Relaxed structures: Fm-3m Au(111) on P4/mmm TaRu(110)

12 cells of Au(111) on 6 of TaRu(110), with [01-1] along [1-10]; the film is strained by +0.6% and −1.4% in the plane and +0.5% along its normal. The learned potential PET-MAD placed the film on the substrate, for up to three pairs of terminations. DFT then relaxed up to 6 Å on each side of the interface, with the rest of the substrate held and the rest of the film rigid, and the same atoms of each slab alone.

The interface (Au60Ru36Ta36), relaxed in r2SCAN+rVV10:
132
Lattice="0 8.6036 0 -10.1344 0 0 0 0 36" pbc="T T F"
Ta -10.127 2.152 6.535
Ta -6.749 2.152 6.535
Ta -3.371 2.152 6.535
Ta -10.127 6.454 6.535
Ta -6.749 6.454 6.535
Ta -3.371 6.454 6.535
Ru -8.435 4.301 6.733
Ru -5.057 4.301 6.733
Ru -1.679 4.301 6.733
Ru -8.435 8.603 6.733
Ru -5.057 8.603 6.733
Ru -1.679 8.603 6.733
Ta -6.756 0 8.699
Ta -3.378 0 8.699
Ta 0 0 8.699
Ta -6.756 4.301 8.699
Ta -3.378 4.301 8.699
Ta 0 4.301 8.699
Ru -8.452 2.15 8.817
Ru -5.074 2.15 8.817
Ru -1.696 2.15 8.817
Ru -8.452 6.452 8.817
Ru -5.074 6.452 8.817
Ru -1.696 6.452 8.817
Ru -8.446 0.001 10.93
Ru -5.068 0.001 10.93
Ru -1.689 0.001 10.93
Ta -6.756 2.15 10.922
Ta -3.378 2.15 10.922
Ta 0 2.15 10.922
Ru -8.446 4.303 10.93
Ru -5.068 4.303 10.93
Ru -1.689 4.303 10.93
Ta -6.756 6.452 10.922
Ta -3.378 6.452 10.922
Ta 0 6.452 10.922
Ta -0.03 0.096 13.015
Ta -0.002 4.189 13.015
Ta -3.365 0.019 13.135
Ru -8.249 2.15 13.055
Ru -5.092 2.131 13.094
Ru -1.871 2.143 13.083
Ta -6.769 4.446 13.116
Ru -1.687 6.445 13.068
Ru -8.645 6.452 13.064
Ru -4.839 6.451 13.095
Ta -3.404 4.264 13.171
Ta -6.735 8.444 13.153
Ru -1.688 0.004 15.237
Ta -6.767 2.009 15.238
Ta -10.098 2.135 15.165
Ru -8.462 4.309 15.217
Ru -1.497 4.269 15.235
Ta -0.04 6.433 15.221
Ru -8.658 8.557 15.216
Ru -5.311 4.272 15.311
Ta -3.331 6.303 15.316
Ta -6.745 6.552 15.252
Ru -4.786 8.568 15.324
Ta -3.432 2.266 15.378
Ru -8.493 2.148 17.175
Ru -1.613 6.462 17.233
Ru -1.508 2.147 17.284
Ru -8.621 6.443 17.307
Ru -5.429 2.166 17.395
Ru -4.696 6.459 17.414
Ta -6.775 8.406 17.388
Ta -3.259 0.126 17.525
Ta -3.372 4.109 17.504
Ta -10.11 4.269 17.533
Ta -6.862 4.441 17.462
Ta -10.132 8.602 17.531
Au -6.447 6.477 19.582
Au -3.77 2.165 19.657
Au -1.391 0.691 19.79
Au -6.373 0.86 19.836
Au -8.98 2.187 19.828
Au -1.397 3.662 19.761
Au -8.794 4.986 19.81
Au -8.806 7.955 19.787
Au -6.213 3.601 19.918
Au -3.844 5.179 19.908
Au -1.198 6.495 19.888
Au -4.006 7.904 19.948
Au -9.715 0.737 22.218
Au -2.106 2.183 22.199
Au -9.706 3.624 22.22
Au -2.082 5.047 22.238
Au -7.153 5.061 22.212
Au -9.667 6.487 22.241
Au -7.158 7.926 22.188
Au -2.111 7.929 22.235
Au -4.645 0.784 22.257
Au -7.186 2.193 22.272
Au -4.589 3.62 22.257
Au -4.67 6.488 22.308
Au -8.017 0.753 24.612
Au -2.95 0.753 24.612
Au -5.484 2.187 24.612
Au -0.416 2.187 24.612
Au -8.017 3.621 24.612
Au -2.95 3.621 24.612
Au -5.484 5.055 24.612
Au -0.416 5.055 24.612
Au -8.017 6.489 24.612
Au -2.95 6.489 24.612
Au -5.484 7.923 24.612
Au -0.416 7.923 24.612
Au -6.331 0.748 26.996
Au -1.264 0.748 26.996
Au -8.865 2.182 26.996
Au -3.797 2.182 26.996
Au -6.331 3.616 26.996
Au -1.264 3.616 26.996
Au -8.865 5.05 26.996
Au -3.797 5.05 26.996
Au -6.331 6.484 26.996
Au -1.264 6.484 26.996
Au -8.865 7.918 26.996
Au -3.797 7.918 26.996
Au -9.711 0.749 29.439
Au -4.644 0.749 29.439
Au -7.178 2.183 29.439
Au -2.11 2.183 29.439
Au -9.711 3.617 29.439
Au -4.644 3.617 29.439
Au -7.178 5.051 29.439
Au -2.11 5.051 29.439
Au -9.711 6.484 29.439
Au -4.644 6.484 29.439
Au -7.178 7.918 29.439
Au -2.11 7.918 29.439

The strained slab of Fm-3m Au(111) alone (Au60), relaxed in r2SCAN+rVV10:
60
Lattice="0 8.6036 0 -10.1344 0 0 0 0 23.04" pbc="T T F"
Au -6.298 0.728 6.782
Au -1.23 0.729 6.782
Au -8.831 2.163 6.782
Au -3.764 2.163 6.782
Au -6.298 3.596 6.782
Au -1.23 3.596 6.782
Au -8.831 5.03 6.782
Au -3.764 5.031 6.781
Au -6.298 6.464 6.782
Au -1.231 6.464 6.781
Au -8.832 7.898 6.781
Au -3.764 7.899 6.782
Au -9.684 0.727 9.166
Au -4.617 0.727 9.166
Au -7.15 2.161 9.167
Au -2.083 2.161 9.166
Au -9.684 3.595 9.166
Au -4.617 3.595 9.166
Au -7.151 5.028 9.166
Au -2.084 5.029 9.166
Au -9.684 6.463 9.166
Au -4.617 6.463 9.166
Au -7.151 7.896 9.166
Au -2.083 7.896 9.166
Au -8.019 0.725 11.527
Au -2.952 0.725 11.527
Au -5.486 2.159 11.527
Au -0.418 2.159 11.527
Au -8.019 3.593 11.527
Au -2.952 3.593 11.527
Au -5.486 5.027 11.527
Au -0.418 5.027 11.527
Au -8.019 6.461 11.527
Au -2.952 6.461 11.527
Au -5.486 7.895 11.527
Au -0.418 7.895 11.527
Au -6.333 0.721 13.912
Au -1.266 0.721 13.912
Au -8.867 2.155 13.912
Au -3.8 2.155 13.912
Au -6.333 3.588 13.912
Au -1.266 3.588 13.912
Au -8.867 5.022 13.912
Au -3.8 5.022 13.912
Au -6.333 6.456 13.912
Au -1.266 6.456 13.912
Au -8.867 7.89 13.912
Au -3.8 7.89 13.912
Au -9.713 0.721 16.355
Au -4.646 0.721 16.355
Au -7.18 2.155 16.355
Au -2.112 2.155 16.355
Au -9.713 3.589 16.355
Au -4.646 3.589 16.355
Au -7.18 5.023 16.355
Au -2.112 5.023 16.355
Au -9.713 6.457 16.355
Au -4.646 6.457 16.355
Au -7.18 7.891 16.355
Au -2.112 7.891 16.355
